Relaxed point defects in ScCsS2 (P63/mmc)

Each is one defect in a periodic cell, named by the atoms that it adds and removes. Nearby atoms may have rearranged, and its site needn't be the most stable one. Unless it was free, the lattice is the bulk crystal's, which may come from another functional.

S in place of one Sc atom (Cs14S29Sc13, charge -3), relaxed in r2SCAN:
56
Lattice="-7.7576 6.7183 0 -9.697 -3.3591 0 -1.9394 3.3591 15.8995" pbc="T T T"
Sc -9.577 3.633 0.034
S -8.249 5.734 1.237
S -5.799 1.144 1.318
S -13.533 1.202 1.35
S -7.511 -2.064 1.421
S -9.691 1.161 1.388
S -2.222 1.329 1.425
S -11.609 4.519 1.38
S -7.452 3.852 1.636
Cs -9.756 -1.256 3.662
Cs -15.548 2.327 3.768
Cs -11.646 2.227 3.854
Cs -4.035 2.358 3.863
Cs -13.472 5.644 3.875
Cs -9.745 5.588 3.966
Cs -7.824 1.947 4.087
S -15.539 4.492 6.533
S -7.775 4.456 6.542
S -13.603 1.125 6.57
S -9.765 1.088 6.595
S -5.824 1.111 6.603
S -1.975 1.137 6.56
S -11.657 4.463 6.577
Sc -13.594 3.355 7.927
Sc -5.841 3.36 7.949
Sc -7.77 6.723 7.914
Sc -11.673 -0.002 7.97
Sc -7.792 -0.023 7.95
Sc -9.726 3.351 7.956
Sc -11.646 6.721 7.955
S -7.799 2.24 9.312
S -3.905 2.232 9.345
S -11.657 2.254 9.342
S -17.461 5.582 9.332
S -13.591 5.587 9.294
S -9.689 5.614 9.307
S -5.834 5.596 9.306
Cs -5.97 1.072 11.939
Cs -15.395 4.445 11.965
Cs -7.75 4.507 11.98
Cs -3.826 4.484 12.031
Cs -11.602 4.642 12.003
Cs -9.748 1.125 12.086
Cs -9.675 7.923 12.073
S -11.885 8.902 14.281
S -11.62 2.483 14.409
S -17.233 5.519 14.402
S -5.736 5.599 14.421
S -7.784 2.303 14.456
S -13.509 5.688 14.54
S -9.632 5.707 14.481
Sc -7.598 6.74 15.766
Sc -13.473 3.406 15.852
Sc -9.699 3.364 15.877
Sc -5.754 3.392 15.854
Sc -15.531 6.762 15.858

S in place of one Sc atom (Cs14S29Sc13, charge -2, atomic moments summing to 0.6 μB), relaxed in r2SCAN:
56
Lattice="-7.7576 6.7183 0 -9.697 -3.3591 0 -1.9394 3.3591 15.8995" pbc="T T T"
Sc -3.893 0.024 0
Sc -9.713 3.489 0.003
S -8.368 5.719 0.804
S -13.54 1.16 1.375
S -9.708 1.16 1.4
S -5.827 1.16 1.362
S -11.641 4.501 1.408
S -7.566 -2.105 1.46
S -2.197 1.28 1.452
S -7.527 4.013 1.57
Cs -9.732 -1.159 3.784
Cs -11.643 2.241 3.902
Cs -15.493 2.32 3.864
Cs -3.984 2.327 3.932
Cs -9.661 5.597 3.876
Cs -13.479 5.663 3.919
Cs -7.791 2.057 4.078
S -1.952 1.135 6.547
S -15.52 4.5 6.542
S -7.756 4.476 6.54
S -13.585 1.135 6.57
S -9.731 1.103 6.582
S -5.817 1.126 6.599
S -11.625 4.484 6.552
Sc -13.573 3.365 7.93
Sc -9.707 3.369 7.945
Sc -11.625 6.729 7.943
Sc -7.757 6.728 7.922
Sc -11.647 0.007 7.962
Sc -7.772 -0.008 7.953
Sc -5.826 3.369 7.954
S -3.883 2.241 9.34
S -11.636 2.263 9.332
S -7.783 2.253 9.318
S -17.449 5.595 9.334
S -13.568 5.595 9.296
S -9.679 5.62 9.311
S -5.817 5.602 9.31
Cs -5.947 1.078 11.909
Cs -15.407 4.438 11.938
Cs -7.754 4.502 11.974
Cs -3.825 4.491 11.997
Cs -11.601 4.61 11.981
Cs -9.737 1.123 12.073
Cs -9.677 7.901 12.057
S -11.915 8.888 14.322
S -11.628 2.459 14.437
S -17.229 5.492 14.425
S -5.736 5.57 14.443
S -7.794 2.282 14.49
S -13.546 5.658 14.529
S -9.656 5.692 14.516
Sc -7.579 6.717 15.771
Sc -9.72 3.343 15.897
Sc -13.477 3.393 15.854
Sc -15.568 6.742 15.895

Cs in place of one S atom (Cs15S27Sc14, charge +1), loosely relaxed in r2SCAN:
56
Lattice="-7.7576 6.7183 0 -9.697 -3.3591 0 -1.9394 3.3591 15.8995" pbc="T T T"
Sc -11.635 0.006 0.018
Sc -7.758 -0.002 0.02
Sc -3.871 -0.004 0.02
Sc -0.011 0.005 0.013
Sc -5.819 3.344 0.02
Sc -13.561 3.368 0.017
Sc -9.699 3.354 0.019
S -7.763 -2.229 1.37
S -13.583 1.138 1.377
S -9.709 1.116 1.383
S -5.807 1.115 1.391
S -1.926 1.12 1.383
S -11.636 4.478 1.394
S -7.766 4.475 1.377
Cs -9.691 -1.112 3.945
Cs -7.756 2.174 3.874
Cs -15.577 2.284 3.869
Cs -3.818 2.282 3.867
Cs -13.578 5.556 3.95
Cs -9.733 5.617 3.948
Cs -11.612 2.26 3.954
S -5.587 1.228 6.429
S -13.777 1.276 6.435
S -7.789 4.243 6.433
S -9.71 1.027 6.633
S -11.645 4.485 6.589
S -1.825 1.174 6.657
S -15.614 4.561 6.679
Sc -12.028 0.2 7.667
Sc -7.35 0.201 7.676
Sc -7.768 6.278 7.664
Sc -9.751 3.254 7.953
Sc -5.806 3.36 7.985
Sc -13.624 3.454 7.964
Sc -11.519 6.707 7.963
S -11.66 2.136 9.321
S -7.765 2.109 9.317
S -3.81 2.272 9.333
S -13.599 5.647 9.338
S -9.599 5.593 9.333
S -5.905 5.635 9.33
Cs -17.454 5.66 9.429
Cs -5.804 1.133 11.942
Cs -7.733 4.447 11.948
Cs -11.634 4.471 11.895
Cs -3.895 4.469 11.948
Cs -9.698 1.263 12.212
Cs -15.409 4.409 12.189
Cs -9.792 7.756 12.185
S -7.732 2.243 14.543
S -11.657 2.254 14.531
S -17.451 5.598 14.51
S -13.55 5.608 14.526
S -9.693 5.568 14.531
S -5.817 5.58 14.543
S -11.645 8.96 14.535

Cs in place of one S atom (Cs15S27Sc14, charge +3), loosely relaxed in r2SCAN:
56
Lattice="-7.7576 6.7183 0 -9.697 -3.3591 0 -1.9394 3.3591 15.8995" pbc="T T T"
Sc -11.635 -0.001 0.03
Sc -7.758 -0.008 0.03
Sc -3.873 -0.008 0.034
Sc -0.01 0.001 0.023
Sc -9.698 3.348 0.034
Sc -5.819 3.341 0.03
Sc -13.56 3.364 0.028
S -7.761 -2.24 1.37
S -13.582 1.132 1.38
S -9.708 1.105 1.386
S -5.811 1.108 1.395
S -1.925 1.112 1.386
S -11.637 4.468 1.4
S -7.766 4.469 1.38
Cs -7.76 2.172 3.836
Cs -15.573 2.265 3.832
Cs -3.821 2.269 3.834
Cs -9.689 -1.126 3.902
Cs -11.609 2.248 3.908
Cs -13.576 5.551 3.909
Cs -9.728 5.608 3.908
S -5.579 1.216 6.461
S -13.787 1.26 6.465
S -7.786 4.214 6.466
S -11.635 4.466 6.628
S -9.714 0.987 6.69
S -1.826 1.161 6.682
S -15.619 4.544 6.697
Sc -12.005 0.213 7.649
Sc -7.371 0.198 7.652
Sc -7.768 6.276 7.652
Sc -9.769 3.239 7.968
Sc -5.815 3.347 8.004
Sc -13.634 3.462 7.973
Sc -11.501 6.702 7.972
S -11.676 2.138 9.316
S -7.74 2.116 9.3
S -3.787 2.292 9.307
S -9.594 5.594 9.316
S -5.916 5.63 9.304
S -13.619 5.668 9.312
Cs -17.451 5.585 9.513
Cs -5.81 1.133 12.007
Cs -11.632 4.47 11.959
Cs -7.735 4.455 12.009
Cs -3.901 4.46 12.007
Cs -9.694 1.256 12.25
Cs -15.383 4.4 12.252
Cs -9.816 7.754 12.251
S -11.659 2.25 14.543
S -17.449 5.59 14.517
S -13.545 5.608 14.546
S -9.693 5.562 14.55
S -7.732 2.242 14.558
S -5.818 5.573 14.563
S -11.649 8.958 14.558

Cs in place of one S atom (Cs15S27Sc14, charge +2, atomic moments summing to 0.5 μB), loosely relaxed in r2SCAN:
56
Lattice="-7.7576 6.7183 0 -9.697 -3.3591 0 -1.9394 3.3591 15.8995" pbc="T T T"
Sc -11.634 -0.001 0.029
Sc -7.758 -0.008 0.03
Sc -3.872 -0.01 0.032
Sc -9.699 3.346 0.031
Sc -5.819 3.338 0.03
Sc -13.56 3.362 0.027
Sc -7.768 6.717 0.024
S -7.762 -2.239 1.374
S -13.582 1.131 1.382
S -9.708 1.106 1.389
S -5.809 1.107 1.397
S -1.925 1.111 1.388
S -11.637 4.467 1.401
S -7.767 4.466 1.382
Cs -9.69 -1.124 3.935
Cs -7.757 2.167 3.864
Cs -15.58 2.27 3.86
Cs -11.608 2.252 3.946
Cs -3.817 2.273 3.86
Cs -13.575 5.548 3.942
Cs -9.734 5.607 3.941
S -5.581 1.219 6.443
S -13.782 1.271 6.449
S -7.792 4.226 6.447
S -11.642 4.473 6.614
S -9.71 1.001 6.666
S -1.825 1.161 6.67
S -15.617 4.551 6.691
Sc -12.023 0.202 7.663
Sc -7.357 0.201 7.669
Sc -7.766 6.27 7.662
Sc -9.754 3.245 7.968
Sc -5.807 3.354 7.997
Sc -13.629 3.453 7.974
Sc -11.51 6.703 7.973
S -11.669 2.134 9.325
S -7.758 2.105 9.318
S -3.794 2.272 9.333
S -9.595 5.592 9.333
S -5.91 5.635 9.33
S -13.612 5.654 9.333
Cs -17.455 5.624 9.465
Cs -11.634 4.468 11.923
Cs -5.807 1.131 11.969
Cs -7.733 4.445 11.977
Cs -3.898 4.46 11.975
Cs -9.697 1.257 12.233
Cs -15.398 4.402 12.223
Cs -9.801 7.751 12.222
S -11.658 2.248 14.543
S -17.45 5.59 14.52
S -13.548 5.604 14.541
S -9.693 5.56 14.546
S -7.732 2.239 14.557
S -5.817 5.574 14.56
S -11.647 8.955 14.553

Sc in place of one S atom (Cs14S27Sc15, charge +1, atomic moments summing to 0.9 μB), relaxed in r2SCAN:
56
Lattice="-7.7576 6.7183 0 -9.697 -3.3591 0 -1.9394 3.3591 15.8995" pbc="T T T"
Sc -11.644 -0.011 0.005
Sc -7.765 -0.004 0.041
Sc -3.884 -0.004 0.001
Sc -5.833 3.34 0.01
Sc -9.711 3.351 0.014
Sc -7.772 6.686 0.012
S -7.764 -2.247 1.384
S -13.614 1.128 1.356
S -9.731 1.117 1.407
S -5.812 1.113 1.409
S -1.942 1.103 1.381
S -11.657 4.502 1.365
S -7.793 4.458 1.4
Cs -3.77 2.343 3.849
Cs -11.802 2.363 3.84
Cs -9.695 -1.112 3.942
Cs -15.665 2.302 3.882
Cs -7.776 2.22 3.964
Cs -13.639 5.617 3.967
Cs -9.779 5.645 3.989
S -10.095 1.244 6.317
S -5.446 1.253 6.411
S -13.925 1.326 6.456
S -7.843 4.422 6.533
S -11.698 4.547 6.604
S -1.677 1.273 6.84
S -15.625 4.703 6.962
Sc -12.276 0.106 7.76
Sc -9.831 3.298 7.866
Sc -5.959 3.332 7.92
Sc -6.744 -0.037 7.995
Sc -13.573 3.334 8.046
Sc -7.707 6.444 8.031
Sc -11.337 6.685 8.051
Sc -9.519 -0.203 8.194
S -7.916 1.868 9.149
S -11.588 2.013 9.314
S -4.04 2.198 9.378
S -9.597 5.436 9.428
S -5.812 5.492 9.427
S -13.192 5.425 9.577
Cs -9.706 7.793 11.929
Cs -5.828 1.085 12.033
Cs -15.494 4.434 11.969
Cs -7.714 4.369 11.993
Cs -3.85 4.443 11.991
Cs -9.705 1.06 12.062
Cs -11.509 4.337 12.091
S -7.782 2.229 14.538
S -17.468 5.57 14.519
S -13.571 5.574 14.523
S -9.689 5.587 14.545
S -5.821 5.586 14.522
S -11.636 8.935 14.52
S -11.633 2.204 14.57
Sc -15.527 6.712 15.89

Sc in place of one S atom (Cs14S27Sc15, charge +3, atomic moments summing to 1.2 μB), loosely relaxed in r2SCAN:
56
Lattice="-7.7576 6.7183 0 -9.697 -3.3591 0 -1.9394 3.3591 15.8995" pbc="T T T"
Sc -11.656 -0.005 0.006
Sc -7.77 -0.006 0.039
Sc -3.894 0 0.007
Sc -5.842 3.344 0.015
Sc -9.717 3.353 0.012
Sc -7.781 6.691 0.016
S -7.771 -2.246 1.381
S -13.62 1.136 1.352
S -9.735 1.118 1.4
S -5.825 1.117 1.404
S -1.953 1.105 1.373
S -11.663 4.5 1.355
S -7.804 4.458 1.398
Cs -15.645 2.273 3.805
Cs -11.779 2.338 3.784
Cs -3.8 2.339 3.769
Cs -9.711 -1.116 3.852
Cs -7.781 2.214 3.903
Cs -13.619 5.617 3.869
Cs -9.776 5.631 3.904
S -10.178 1.206 6.334
S -5.349 1.236 6.416
S -13.953 1.35 6.472
S -7.84 4.356 6.551
S -11.703 4.544 6.642
S -1.607 1.288 6.908
S -15.627 4.731 7.003
Sc -12.289 0.143 7.717
Sc -9.841 3.285 7.843
Sc -6.677 -0.023 7.94
Sc -5.926 3.323 7.926
Sc -7.7 6.365 8.022
Sc -13.558 3.345 8.09
Sc -11.27 6.709 8.072
Sc -9.498 -0.218 8.162
S -7.934 1.776 9.114
S -11.611 2.006 9.302
S -4.036 2.23 9.358
S -9.581 5.42 9.409
S -5.801 5.487 9.411
S -13.165 5.472 9.556
Cs -9.728 7.787 12.029
Cs -5.822 1.093 12.084
Cs -11.545 4.379 12.146
Cs -7.726 4.401 12.072
Cs -15.492 4.45 12.053
Cs -3.87 4.458 12.067
Cs -9.708 1.09 12.151
S -7.785 2.233 14.542
S -17.48 5.574 14.53
S -13.583 5.58 14.528
S -5.832 5.592 14.528
S -11.645 8.942 14.531
S -11.644 2.212 14.578
S -9.694 5.587 14.554
Sc -15.539 6.716 15.89

Sc in place of one S atom (Cs14S27Sc15, charge +5), loosely relaxed in r2SCAN:
56
Lattice="-7.7576 6.7183 0 -9.697 -3.3591 0 -1.9394 3.3591 15.8995" pbc="T T T"
Sc -11.635 -0.001 0.02
Sc -7.752 -0.008 0.015
Sc -3.868 -0.012 0.021
Sc -13.567 3.361 0.033
Sc -9.696 3.354 0.027
Sc -5.813 3.356 0.03
Sc -7.75 6.711 0.021
S -7.755 -2.23 1.387
S -13.572 1.135 1.396
S -9.707 1.111 1.377
S -5.795 1.105 1.381
S -1.927 1.106 1.376
S -11.63 4.475 1.399
S -7.768 4.464 1.394
Cs -7.735 2.14 3.736
Cs -9.707 -1.115 3.755
Cs -15.578 2.257 3.764
Cs -11.605 2.253 3.848
Cs -3.813 2.283 3.754
Cs -13.55 5.569 3.829
Cs -9.718 5.602 3.832
S -13.853 1.332 6.522
S -5.408 1.257 6.518
S -7.849 4.009 6.494
S -11.632 4.468 6.685
S -15.635 4.611 6.714
S -9.754 0.875 6.912
S -1.742 1.159 6.855
Sc -7.837 5.968 7.746
Sc -7.169 0.355 7.762
Sc -12.192 0.355 7.863
Sc -9.621 -1.228 8.024
Sc -13.607 3.491 8.034
Sc -9.831 3.255 8.097
Sc -5.801 3.359 8.085
Sc -11.535 6.636 8.091
S -13.595 5.698 9.346
S -5.966 5.673 9.311
S -11.791 2.25 9.4
S -7.707 2.153 9.356
S -3.816 2.299 9.382
S -9.634 5.481 9.378
Cs -5.794 1.129 12.133
Cs -7.74 4.446 12.133
Cs -11.641 4.484 12.142
Cs -3.921 4.485 12.139
Cs -9.707 1.12 12.164
Cs -15.504 4.479 12.178
Cs -9.681 7.817 12.175
S -11.629 2.232 14.552
S -7.752 2.227 14.558
S -17.444 5.595 14.556
S -13.575 5.596 14.561
S -9.687 5.596 14.561
S -5.818 5.602 14.567
S -11.618 8.948 14.557

Sc in place of one S atom (Cs14S27Sc15, charge +2, atomic moments summing to 0.4 μB), relaxed in r2SCAN:
56
Lattice="-7.7576 6.7183 0 -9.697 -3.3591 0 -1.9394 3.3591 15.8995" pbc="T T T"
Sc -11.649 -0.01 0.009
Sc -7.765 -0.008 0.04
Sc -3.887 -0.001 0.008
Sc -5.837 3.341 0.014
Sc -9.711 3.351 0.015
Sc -7.773 6.691 0.017
S -7.764 -2.246 1.386
S -13.617 1.131 1.354
S -9.729 1.115 1.403
S -5.818 1.114 1.406
S -1.945 1.103 1.378
S -11.66 4.498 1.358
S -7.796 4.461 1.399
Cs -3.788 2.336 3.815
Cs -11.787 2.35 3.815
Cs -9.706 -1.114 3.902
Cs -7.772 2.224 3.935
Cs -15.649 2.286 3.855
Cs -13.623 5.619 3.919
Cs -9.776 5.635 3.949
S -10.122 1.243 6.314
S -5.405 1.24 6.409
S -13.936 1.333 6.475
S -7.843 4.385 6.541
S -11.709 4.544 6.628
S -1.649 1.264 6.871
S -15.634 4.702 6.97
Sc -12.274 0.104 7.746
Sc -9.83 3.294 7.862
Sc -5.951 3.312 7.916
Sc -6.73 -0.041 7.978
Sc -7.699 6.406 8.013
Sc -13.576 3.337 8.068
Sc -11.331 6.701 8.063
Sc -9.506 -0.187 8.172
S -7.916 1.86 9.134
S -11.593 2.015 9.303
S -4.051 2.21 9.378
S -9.589 5.452 9.409
S -5.812 5.486 9.413
S -13.174 5.444 9.574
Cs -15.49 4.443 12.012
Cs -7.722 4.39 12.021
Cs -3.86 4.456 12.022
Cs -9.717 7.789 11.984
Cs -9.698 1.072 12.102
Cs -5.826 1.078 12.053
Cs -11.53 4.366 12.109
S -7.779 2.232 14.54
S -17.475 5.571 14.527
S -13.576 5.575 14.529
S -5.826 5.587 14.526
S -11.638 8.94 14.528
S -11.637 2.21 14.573
S -9.69 5.584 14.55
Sc -15.535 6.713 15.892

Sc in place of one S atom (Cs14S27Sc15, charge +4, atomic moments summing to 0.8 μB), relaxed in r2SCAN:
56
Lattice="-7.7576 6.7183 0 -9.697 -3.3591 0 -1.9394 3.3591 15.8995" pbc="T T T"
Sc -11.644 -0.008 0.007
Sc -7.771 0.002 0.043
Sc -9.717 3.346 0.015
Sc -7.774 6.688 0.009
S -13.626 1.124 1.328
S -11.664 4.508 1.342
S -7.765 -2.241 1.37
S -9.734 1.117 1.408
S -5.805 1.117 1.379
S -1.941 1.099 1.367
S -7.797 4.459 1.375
Cs -3.786 2.334 3.738
Cs -11.835 2.37 3.725
Cs -9.71 -1.144 3.838
Cs -7.723 2.217 3.824
Cs -15.655 2.292 3.753
Cs -13.637 5.617 3.864
Cs -9.784 5.615 3.862
S -10.036 1.308 6.198
S -5.322 1.241 6.47
S -13.991 1.382 6.477
S -7.841 4.347 6.53
S -11.725 4.547 6.667
S -1.557 1.334 7.088
S -15.672 4.765 7.128
Sc -12.433 0.078 7.736
Sc -9.849 3.307 7.814
Sc -5.974 3.311 7.939
Sc -9.593 -0.048 8.039
Sc -6.688 -0.001 7.991
Sc -7.669 6.298 7.983
Sc -13.565 3.348 8.095
Sc -11.287 6.668 8.134
S -7.957 1.797 9.108
S -11.52 1.849 9.245
S -4.107 2.204 9.402
S -9.537 5.405 9.401
S -5.812 5.489 9.417
S -13.163 5.448 9.578
Cs -5.849 1.094 12.136
Cs -7.709 4.385 12.111
Cs -15.51 4.46 12.088
Cs -3.849 4.46 12.097
Cs -9.715 7.799 12.077
Cs -9.7 1.08 12.181
Cs -11.514 4.35 12.181
S -17.472 5.576 14.512
S -13.575 5.571 14.525
S -9.696 5.589 14.545
S -5.816 5.597 14.519
S -11.636 8.934 14.521
S -11.634 2.207 14.58
S -7.787 2.235 14.551
Sc -5.82 3.361 15.889
Sc -15.532 6.715 15.886
Sc -7.777 6.702 15.891

Sc in place of one Cs atom (Cs13S28Sc15, charge +2), relaxed in r2SCAN:
56
Lattice="-7.7576 6.7183 0 -9.697 -3.3591 0 -1.9394 3.3591 15.8995" pbc="T T T"
Sc -9.699 -3.34 0.011
Sc -11.618 -0.007 0.011
Sc -7.772 -0.014 0.012
S -13.592 1.124 1.331
S -5.81 1.128 1.332
S -11.638 4.478 1.34
S -7.757 4.464 1.331
S -7.793 -2.222 1.402
S -9.698 1.084 1.401
S -1.909 1.139 1.405
Cs -15.534 2.229 3.806
Cs -11.657 2.23 3.8
Cs -7.743 2.233 3.806
Cs -3.886 2.26 3.807
Cs -13.571 5.617 3.798
Cs -9.684 5.579 3.802
Sc -9.697 -1.116 5.363
S -9.7 1.004 6.412
S -1.838 1.181 6.412
S -15.62 4.538 6.408
S -13.563 1.11 6.545
S -5.834 1.097 6.539
S -11.64 4.472 6.528
S -7.766 4.491 6.543
Sc -13.459 3.259 7.933
Sc -5.819 3.349 7.891
Sc -9.675 3.5 7.931
Sc -11.779 6.658 7.93
Sc -11.714 0.01 8.023
Sc -7.708 0.053 8.026
Sc -7.726 6.637 8.019
S -11.572 2.233 9.272
S -3.876 2.189 9.265
S -7.797 2.252 9.271
S -13.609 5.542 9.277
S -17.453 5.594 9.278
S -9.721 5.648 9.268
S -5.778 5.616 9.267
Cs -9.692 1.117 12.007
Cs -5.817 1.118 12.01
Cs -15.519 4.477 12.01
Cs -11.64 4.472 12.012
Cs -7.751 4.475 12.004
Cs -3.869 4.469 12
Cs -9.695 7.841 12.007
S -11.635 2.238 14.509
S -7.76 2.239 14.518
S -17.457 5.612 14.508
S -13.571 5.593 14.516
S -9.704 5.583 14.502
S -5.797 5.591 14.505
S -11.631 8.961 14.518
Sc -5.802 3.367 15.882
Sc -15.527 6.727 15.884
Sc -11.636 6.702 15.882
Sc -7.757 6.716 15.859

Sc in place of one Cs atom (Cs13S28Sc15, charge +1, atomic moments summing to 0.6 μB), loosely relaxed in r2SCAN:
56
Lattice="-7.7576 6.7183 0 -9.697 -3.3591 0 -1.9394 3.3591 15.8995" pbc="T T T"
S -7.772 -2.236 1.328
S -13.587 1.125 1.323
S -9.697 1.106 1.313
S -5.812 1.122 1.324
S -1.932 1.13 1.329
S -11.637 4.473 1.335
S -7.761 4.462 1.324
Cs -11.615 2.18 3.827
Cs -7.779 2.187 3.828
Cs -15.547 2.256 3.821
Cs -3.85 2.256 3.823
Cs -13.611 5.595 3.817
Cs -9.674 5.622 3.819
Sc -9.695 -1.135 5.562
S -9.697 1.082 6.528
S -1.942 1.132 6.515
S -15.517 4.481 6.509
S -11.633 4.471 6.535
S -7.762 4.495 6.55
S -13.571 1.109 6.556
S -5.839 1.109 6.551
Sc -13.504 3.294 7.923
Sc -5.824 3.363 7.903
Sc -9.681 3.477 7.932
Sc -11.731 6.681 7.919
Sc -11.725 0.032 8.057
Sc -7.682 0.062 8.061
Sc -7.734 6.644 8.053
S -3.894 2.205 9.294
S -11.599 2.258 9.3
S -7.778 2.267 9.3
S -17.454 5.59 9.307
S -13.575 5.558 9.302
S -9.726 5.62 9.301
S -5.779 5.6 9.298
Cs -9.684 1.122 11.971
Cs -5.819 1.118 11.969
Cs -15.507 4.472 11.972
Cs -11.639 4.478 11.977
Cs -7.75 4.475 11.967
Cs -3.877 4.473 11.966
Cs -9.703 7.835 11.97
S -11.635 2.234 14.47
S -7.749 2.239 14.477
S -17.456 5.597 14.476
S -13.578 5.6 14.471
S -9.691 5.593 14.47
S -5.812 5.594 14.474
S -11.633 8.954 14.479
Sc -11.64 0.013 15.878
Sc -9.706 3.345 15.872
Sc -13.561 3.356 15.871
Sc -5.8 3.363 15.86
Sc -15.527 6.728 15.86
Sc -11.64 6.697 15.858
Sc -7.758 6.715 15.852
